Relaxed crystal structures

ZnAs2 (P41212), relaxed in r2SCAN:
{"group": "P4_12_12", "cell": {"a": 5.379, "c": 19.341}, "sites": [["Zn", "8b", 0.1503, 0.6404, 0.0517], ["As", "8b", 0.0039, 0.9799, 0.1264], ["As", "8b", 0.8271, 0.3117, 0.0545]]}

ZnSb2 (P41212), relaxed in r2SCAN:
{"group": "P4_12_12", "cell": {"a": 5.949, "c": 21.128}, "sites": [["Zn", "8b", 0.1519, 0.648, 0.0531], ["Sb", "8b", 1.0177, 0.9814, 0.1262], ["Sb", "8b", 0.8384, 0.3281, 0.0484]]}

ZnBi2 (P41212), relaxed in r2SCAN:
{"group": "P4_12_12", "cell": {"a": 6.199, "c": 21.936}, "sites": [["Zn", "8b", 0.1452, 0.6482, 0.0535], ["Bi", "8b", 0.0247, 0.9813, 0.1266], ["Bi", "8b", 0.8404, 0.3305, 0.0454]]}

Zn6Sn5Sb12 (I-43m), relaxed in r2SCAN:
{"group": "I-43m", "cell": {"a": 11.717}, "sites": [["Zn", "12d", 0.25, 0.5, 0], ["Sb", "24g", 0.4121, 0.4121, 0.1336], ["Sn", "8c", 0.3633, 0.3633, 0.3633], ["Sn", "2a", 0, 0, 0]]}

CuZnAuSiTe4 (I-4), relaxed in r2SCAN:
{"group": "I-4", "cell": {"a": 6.123, "c": 11.867}, "sites": [["Au", "2a", 0, 0, 0], ["Cu", "2c", 0, 0.5, 0.25], ["Zn", "2d", 0, 0.5, 0.75], ["Si", "2b", 0, 0, 0.5], ["Te", "8g", 0.2569, 0.2687, 0.128]]}

AgZnAuSiTe4 (I-4), relaxed in r2SCAN:
{"group": "I-4", "cell": {"a": 6.248, "c": 12.087}, "sites": [["Au", "2a", 0, 0, 0], ["Ag", "2c", 0, 0.5, 0.25], ["Zn", "2d", 0, 0.5, 0.75], ["Si", "2b", 0, 0, 0.5], ["Te", "8g", 0.2719, 0.2566, 0.1217]]}

AgCuZn2Au2Si2Te8 (P-4), relaxed in r2SCAN:
{"group": "P-4", "cell": {"a": 6.181, "c": 11.999}, "sites": [["Ag", "1a", 0, 0, 0], ["Cu", "1d", 0.5, 0.5, 0.5], ["Zn", "1b", 0, 0, 0.5], ["Zn", "1c", 0.5, 0.5, 0], ["Au", "2g", 0, 0.5, 0.7427], ["Si", "2g", 0, 0.5, 0.2548], ["Te", "4h", 0.2694, 0.7571, 0.8687], ["Te", "4h", 0.7592, 0.268, 0.3809]]}

AuZn2InSb8 (P21), relaxed in r2SCAN:
{"group": "P2_1", "cell": {"a": 6.023, "b": 21.594, "c": 6.052, "beta": 90.32}, "sites": [["Au", "2a", 0.6296, 0.053, 0.1425], ["Zn", "2a", 0.6509, 0.3168, 0.838], ["In", "2a", 0.1419, 0.2054, 0.3396], ["Zn", "2a", 0.1532, 0.9566, 0.6506], ["Sb", "2a", 0.9543, 0.1291, 0.0025], ["Sb", "2a", 0.5112, 0.3875, 0.5085], ["Sb", "2a", 0.4912, 0.1269, 0.4807], ["Sb", "2a", 0.0256, 0.8849, 0.9874], ["Sb", "2a", 0.3149, 0.0582, 0.8349], ["Sb", "2a", 0.3394, 0.3136, 0.1554], ["Sb", "2a", 0.8041, 0.2115, 0.6725], ["Sb", "2a", 0.8435, 0.9594, 0.3327]]}

AgCuZn2Au2Si2Te8 (P2), relaxed in r2SCAN:
{"group": "P2", "cell": {"a": 6.205, "b": 11.941, "c": 6.193, "beta": 89.98}, "sites": [["Au", "1a", 0, 0, 0], ["Cu", "1d", 0.5, 0.5, 0.5], ["Zn", "1a", 0, 0.5004, 0], ["Zn", "1d", 0.5, -0.002, 0.5], ["Au", "1c", 0.5, 0.7415, 0], ["Ag", "1b", 0, 0.2562, 0.5], ["Si", "1c", 0.5, 0.2532, 0], ["Si", "1b", 0, 0.7464, 0.5], ["Te", "2e", 0.7585, 0.8695, 0.2653], ["Te", "2e", 0.73, 0.128, 0.76], ["Te", "2e", 0.271, 0.3812, 0.7627], ["Te", "2e", 0.2402, 0.6194, 0.2693]]}

AgCuZn2Au2Si2Te8 (P1), relaxed in r2SCAN:
{"group": "P1", "cell": {"a": 8.681, "b": 7.405, "c": 7.129, "alpha": 90.03, "beta": 90.13, "gamma": 89.99}, "sites": [["Au", "1a", 0, 0.167, 0.9], ["Au", "1a", 0.5376, 0.8678, 0.3937], ["Si", "1a", 0.5194, 0.1874, -0.1144], ["Si", "1a", 0.0137, 0.8366, 0.3894], ["Ag", "1a", 0.2686, 0.6722, -0.0963], ["Cu", "1a", 0.7654, 0.3423, 0.3918], ["Zn", "1a", 0.764, 0.6867, -0.1099], ["Zn", "1a", 0.261, 0.334, 0.39], ["Te", "1a", 1.0059, 0.1664, 0.2789], ["Te", "1a", 0.521, 0.8633, 0.7744], ["Te", "1a", 0.5207, 0.2054, 0.2454], ["Te", "1a", 1.0116, 0.8292, 0.7452], ["Te", "1a", 0.2608, 0.6819, 0.288], ["Te", "1a", 0.7543, 0.3514, 0.7537], ["Te", "1a", 0.7782, 0.6685, 0.2632], ["Te", "1a", 0.2723, 0.325, 0.7638]]}
